Relaxed structures from a DFT study of these cases:
- Zn on Ni's site in NiSi (Pnma)
- Zn on Si's site in NiSi (Pnma)

They can include metastable forms and reference structures, such as a clean host or a free molecule. Learned potentials proposed many of the starting structures, and made any amorphous part.

A periodic cell (Ni95Si96Zn), relaxed in r2SCAN:
192
Lattice="-10.2237 10.0283 0 10.2237 10.0283 0 0 -10.0283 -11.1466" pbc="T T T"
Si 0.905 -5.852 -10.679
Si -4.197 -2.507 -10.683
Si 0.914 -2.507 -10.691
Si -9.311 0.833 -10.684
Si -4.198 0.832 -10.685
Si 0.905 0.838 -10.679
Si 6.035 0.846 -10.674
Si -4.188 4.168 -10.674
Si 0.913 4.181 -10.684
Si 6.025 4.182 -10.685
Si 0.909 7.521 -10.687
Si 6.07 -2.507 -10.577
Ni -2.594 -4.179 -10.094
Ni 2.492 -4.178 -10.069
Ni -7.71 -0.836 -10.095
Ni -2.594 -0.835 -10.094
Ni 2.492 -0.837 -10.069
Ni 7.634 -0.821 -10.093
Ni -7.708 2.502 -10.093
Ni -2.591 2.499 -10.092
Ni 2.516 2.512 -10.093
Ni 7.632 2.515 -10.092
Ni -2.589 5.835 -10.093
Ni 2.514 5.85 -10.095
Ni -0.039 -7.523 -9.412
Ni -0.039 -4.177 -9.412
Ni -5.151 -0.837 -9.413
Ni -0.039 -0.837 -9.412
Ni 5.068 -0.823 -9.39
Ni -5.152 2.5 -9.414
Ni -0.039 2.509 -9.412
Ni 5.072 2.515 -9.414
Ni -5.156 5.837 -9.39
Ni -0.043 5.851 -9.416
Ni 5.073 5.851 -9.413
Ni -0.043 9.192 -9.416
Si -1.64 -5.848 -8.822
Si -1.639 -2.507 -8.827
Si 3.459 -2.507 -8.804
Si -6.756 0.833 -8.824
Si -1.64 0.834 -8.822
Si 3.467 0.845 -8.817
Si 8.582 0.842 -8.82
Si -6.757 4.169 -8.817
Si -1.641 4.172 -8.82
Si 3.468 4.182 -8.824
Si -1.644 7.521 -8.825
Si 3.469 7.521 -8.827
Si 1.633 -4.179 -7.878
Si -3.468 -0.836 -7.899
Si 1.633 -0.835 -7.878
Si -8.581 2.506 -7.898
Si -3.471 2.505 -7.897
Si 1.643 2.508 -7.898
Si 6.753 2.509 -7.897
Si -3.466 5.847 -7.888
Si 6.756 5.85 -7.899
Si 1.64 5.851 -7.898
Si -3.466 9.195 -7.888
Si 1.64 9.192 -7.898
Ni 0.039 -5.857 -7.306
Ni 0.038 -2.507 -7.305
Ni -5.072 0.837 -7.312
Ni 0.039 0.842 -7.306
Ni 5.15 0.839 -7.302
Ni -5.074 4.175 -7.302
Ni 0.039 4.179 -7.309
Ni 5.152 4.178 -7.312
Ni -5.072 7.521 -7.305
Ni 0.038 7.521 -7.307
Ni 5.15 7.521 -7.309
Ni 0.039 10.864 -7.309
Ni -2.511 -2.507 -6.632
Ni 2.595 -2.507 -6.616
Ni -2.515 0.837 -6.628
Ni 2.594 0.838 -6.624
Ni -7.629 4.176 -6.624
Ni -2.517 4.177 -6.626
Ni 2.593 4.175 -6.63
Ni 7.708 4.177 -6.628
Ni -2.516 7.521 -6.626
Ni 2.594 7.521 -6.629
Ni -2.517 10.866 -6.626
Ni 2.593 10.868 -6.63
Si -0.907 -4.182 -6.042
Si -0.907 -0.832 -6.042
Si 4.198 -0.834 -6.035
Si -6.026 2.506 -6.037
Si -0.917 2.509 -6.039
Si 4.198 2.508 -6.037
Si -6.025 5.848 -6.035
Si 4.198 5.846 -6.046
Si -0.914 5.85 -6.037
Si -0.914 9.192 -6.037
Si 4.198 9.197 -6.046
Si -0.917 12.533 -6.039
Si 0.914 -2.507 -5.107
Si -4.2 0.84 -5.118
Si 0.915 0.837 -5.108
Si -4.2 4.18 -5.108
Si 0.904 4.174 -5.117
Si 6.023 4.174 -5.118
Si -4.197 7.521 -5.109
Si 0.917 7.521 -5.113
Si 6.034 7.521 -5.127
Si -4.2 10.863 -5.108
Si 0.904 10.869 -5.117
Si 0.915 14.206 -5.108
Ni -2.59 -0.827 -4.535
Ni 2.517 -0.834 -4.519
Ni -2.597 2.516 -4.522
Ni 2.517 2.508 -4.519
Ni -7.707 5.848 -4.519
Ni 2.509 5.812 -4.538
Ni 7.634 5.841 -4.535
Ni -2.595 5.85 -4.521
Ni -2.595 9.192 -4.521
Ni 2.509 9.23 -4.538
Ni -2.597 12.526 -4.522
Ni 2.517 12.534 -4.519
Ni -0.038 -0.838 -3.841
Ni -5.151 2.505 -3.839
Ni -0.038 2.513 -3.841
Ni 5.072 2.509 -3.839
Ni -5.152 5.853 -3.839
Ni -0.037 5.854 -3.841
Ni 5.08 5.86 -3.845
Ni -5.152 9.19 -3.839
Ni -0.037 9.188 -3.841
Ni 5.08 9.183 -3.845
Ni -0.038 12.53 -3.841
Ni -0.038 15.88 -3.841
Si 3.471 0.835 -3.251
Si -1.62 0.858 -3.265
Si -6.753 4.179 -3.251
Si -1.642 7.521 -3.251
Si 3.372 7.521 -3.348
Si 8.575 7.521 -3.258
Si -1.62 14.185 -3.265
Si -1.64 4.184 -3.25
Si 3.476 4.174 -3.244
Si -6.756 7.521 -3.249
Si -1.64 10.858 -3.25
Si 3.476 10.868 -3.244
Si 6.836 5.757 -2.367
Si 6.836 9.285 -2.367
Si -3.477 2.516 -2.325
Si 1.639 2.502 -2.326
Si 1.648 5.845 -2.322
Si -3.47 5.851 -2.324
Si -8.581 9.192 -2.322
Si -3.47 9.192 -2.324
Si 1.648 9.198 -2.322
Si -3.477 12.526 -2.325
Si 1.639 12.54 -2.326
Si 1.642 15.879 -2.322
Zn 5.176 7.521 -1.8
Ni 0.043 0.834 -1.732
Ni -5.074 4.184 -1.734
Ni 0.04 4.185 -1.733
Ni 5.155 4.197 -1.728
Ni -5.073 7.521 -1.734
Ni 0.041 7.521 -1.733
Ni 5.155 10.846 -1.728
Ni -5.074 10.858 -1.734
Ni 0.04 10.858 -1.733
Ni 0.043 14.208 -1.732
Ni 0.032 17.55 -1.737
Ni -2.516 4.179 -1.053
Ni -7.631 7.521 -1.053
Ni -2.517 7.521 -1.054
Ni 2.625 7.521 -1.068
Ni 7.663 7.521 -1.08
Ni -7.628 10.865 -1.054
Ni -2.516 10.864 -1.053
Ni 2.596 14.205 -1.054
Ni 2.583 4.162 -1.048
Ni 2.583 10.88 -1.048
Ni 7.719 10.898 -1.044
Ni -2.504 14.173 -1.044
Si -0.903 2.514 -0.461
Si -6.028 5.853 -0.463
Si -0.916 5.852 -0.464
Si -6.028 9.19 -0.463
Si -0.916 9.19 -0.464
Si 9.303 9.19 -0.47
Si -6.023 12.534 -0.465
Si -0.903 12.528 -0.461
Si 4.201 12.536 -0.465
Si -0.92 15.881 -0.47
Si 4.161 5.775 -0.385
Si 4.161 9.267 -0.385

A periodic cell (Ni96Si95Zn), relaxed in r2SCAN:
192
Lattice="-10.2237 10.0283 0 10.2237 10.0283 0 0 -10.0283 -11.1466" pbc="T T T"
Si 0.911 -5.852 -10.679
Si -4.197 -2.507 -10.676
Si 0.92 -2.507 -10.685
Si 6.026 -2.507 -10.697
Si -9.311 0.833 -10.68
Si -4.194 0.837 -10.682
Si 0.911 0.838 -10.679
Si 6.023 0.841 -10.681
Si -4.201 4.173 -10.681
Si 0.912 4.181 -10.68
Si 6.03 4.177 -10.682
Si 0.907 7.521 -10.699
Ni -2.594 -4.177 -10.094
Ni 2.521 -4.18 -10.097
Ni -7.711 -0.838 -10.098
Ni -2.594 -0.837 -10.094
Ni 2.521 -0.834 -10.097
Ni 7.625 -0.837 -10.096
Ni -7.711 2.503 -10.088
Ni -2.595 2.507 -10.091
Ni 2.512 2.511 -10.088
Ni 7.629 2.508 -10.091
Ni -2.598 5.851 -10.096
Ni 2.513 5.852 -10.098
Ni -0.04 -7.523 -9.411
Ni -0.037 -4.178 -9.416
Ni -5.15 -0.828 -9.42
Ni -0.037 -0.836 -9.416
Ni 5.074 -0.838 -9.418
Ni -5.152 2.503 -9.408
Ni -0.04 2.509 -9.411
Ni 5.071 2.511 -9.408
Ni 5.074 5.842 -9.42
Ni -5.149 5.852 -9.418
Ni -0.042 5.855 -9.417
Ni -0.042 9.187 -9.417
Si -1.644 -5.845 -8.823
Si -1.633 -2.507 -8.829
Si 3.474 -2.507 -8.83
Si -6.757 0.83 -8.822
Si -1.644 0.831 -8.823
Si 3.473 0.837 -8.826
Si 8.582 0.834 -8.826
Si -6.751 4.177 -8.826
Si -1.642 4.18 -8.826
Si 3.467 4.184 -8.822
Si -1.645 7.521 -8.824
Si 3.465 7.521 -8.834
Si 1.646 -4.18 -7.901
Si -3.483 -0.857 -7.879
Si 1.646 -0.834 -7.901
Si -8.581 2.501 -7.892
Si -3.469 2.502 -7.896
Si 1.643 2.513 -7.892
Si 6.754 2.512 -7.896
Si -3.472 5.849 -7.898
Si 1.641 5.854 -7.898
Si 6.741 5.871 -7.879
Si -3.472 9.193 -7.898
Si 1.641 9.188 -7.898
Ni 0.044 -5.851 -7.311
Ni 0.06 -2.507 -7.311
Ni -5.074 0.835 -7.312
Ni 0.044 0.837 -7.311
Ni 5.152 0.839 -7.307
Ni -5.072 4.175 -7.307
Ni 0.037 4.182 -7.308
Ni 5.15 4.179 -7.312
Ni -5.073 7.521 -7.307
Ni 0.038 7.521 -7.307
Ni 5.124 7.521 -7.348
Ni 0.037 10.86 -7.308
Ni -2.46 -2.507 -6.674
Ni 2.6 -2.507 -6.631
Ni -2.513 0.832 -6.633
Ni 2.598 0.836 -6.63
Ni -7.626 4.178 -6.63
Ni -2.519 4.177 -6.628
Ni 2.599 4.19 -6.627
Ni 7.71 4.182 -6.633
Ni -2.519 7.521 -6.628
Ni 2.6 7.521 -6.627
Ni -2.519 10.866 -6.628
Ni 2.599 10.852 -6.627
Si -0.91 -4.176 -6.043
Si -0.91 -0.838 -6.043
Si 4.2 -0.833 -6.038
Si -6.027 2.502 -6.039
Si -0.912 2.507 -6.041
Si 4.197 2.513 -6.039
Si -6.024 5.848 -6.038
Si -0.916 5.851 -6.037
Si 4.223 5.865 -6.013
Si -0.916 9.192 -6.037
Si 4.223 9.178 -6.013
Si -0.912 12.535 -6.041
Si 0.924 -2.507 -5.109
Si -4.197 0.816 -5.12
Si 0.913 0.834 -5.115
Si -4.198 4.17 -5.108
Si 0.917 4.18 -5.113
Si 6.027 4.199 -5.12
Si -4.197 7.521 -5.109
Si 0.92 7.521 -5.11
Si -4.198 10.873 -5.108
Si 0.917 10.863 -5.113
Si 0.913 14.208 -5.115
Zn 6.045 7.521 -5.029
Ni -2.553 -0.762 -4.508
Ni 2.521 -0.832 -4.52
Ni -2.593 2.503 -4.522
Ni 2.514 2.498 -4.523
Ni -7.702 5.846 -4.52
Ni -2.596 5.847 -4.519
Ni 2.508 5.842 -4.517
Ni 7.671 5.776 -4.508
Ni -2.596 9.195 -4.519
Ni 2.508 9.2 -4.517
Ni -2.593 12.539 -4.522
Ni 2.514 12.544 -4.523
Ni -0.027 -0.836 -3.844
Ni -5.149 2.493 -3.843
Ni -0.037 2.51 -3.842
Ni 5.075 2.521 -3.843
Ni 5.007 5.74 -3.784
Ni -5.149 5.847 -3.841
Ni -0.039 5.85 -3.84
Ni -5.149 9.196 -3.841
Ni -0.039 9.193 -3.84
Ni 5.007 9.302 -3.784
Ni -0.037 12.533 -3.842
Ni -0.027 15.878 -3.844
Si -1.64 4.176 -3.251
Si -6.749 7.521 -3.251
Si -1.642 7.521 -3.251
Si 3.498 7.521 -3.278
Si 8.555 7.521 -3.306
Si -1.64 10.867 -3.251
Si 3.474 0.838 -3.249
Si -1.627 0.851 -3.234
Si -6.749 4.176 -3.249
Si 3.443 4.152 -3.23
Si 3.443 10.891 -3.23
Si -1.627 14.192 -3.234
Si 6.742 5.838 -2.353
Si 6.742 9.204 -2.353
Si -3.466 2.504 -2.322
Si 1.638 2.502 -2.319
Si -3.471 5.848 -2.322
Si 1.643 5.854 -2.323
Si -8.583 9.187 -2.324
Si -3.471 9.194 -2.322
Si 1.643 9.189 -2.323
Si -3.466 12.538 -2.322
Si 1.638 12.541 -2.319
Si 1.64 15.884 -2.324
Ni 0.019 17.55 -1.751
Ni 0.044 0.835 -1.727
Ni -5.071 4.173 -1.734
Ni 0.038 4.178 -1.731
Ni 5.145 4.152 -1.712
Ni -5.07 7.521 -1.732
Ni 0.038 7.521 -1.733
Ni 5.152 7.521 -1.747
Ni -5.071 10.869 -1.734
Ni 0.038 10.865 -1.731
Ni 5.145 10.891 -1.712
Ni 0.044 14.207 -1.727
Ni -2.516 4.179 -1.055
Ni -7.627 7.521 -1.056
Ni -2.52 7.521 -1.055
Ni 2.599 7.521 -1.059
Ni 7.697 7.521 -1.078
Ni -7.631 10.857 -1.052
Ni -2.516 10.864 -1.055
Ni 2.593 14.214 -1.052
Ni 2.589 4.175 -1.046
Ni 2.589 10.867 -1.046
Ni 7.707 10.861 -1.048
Ni -2.517 14.21 -1.048
Si -0.916 2.506 -0.46
Si -6.023 5.848 -0.464
Si 4.199 5.847 -0.474
Si -0.914 5.851 -0.463
Si -6.023 9.194 -0.464
Si -0.914 9.192 -0.463
Si 4.199 9.195 -0.474
Si 9.301 9.186 -0.472
Si -6.032 12.525 -0.451
Si -0.916 12.536 -0.46
Si 4.191 12.546 -0.451
Si -0.922 15.885 -0.472
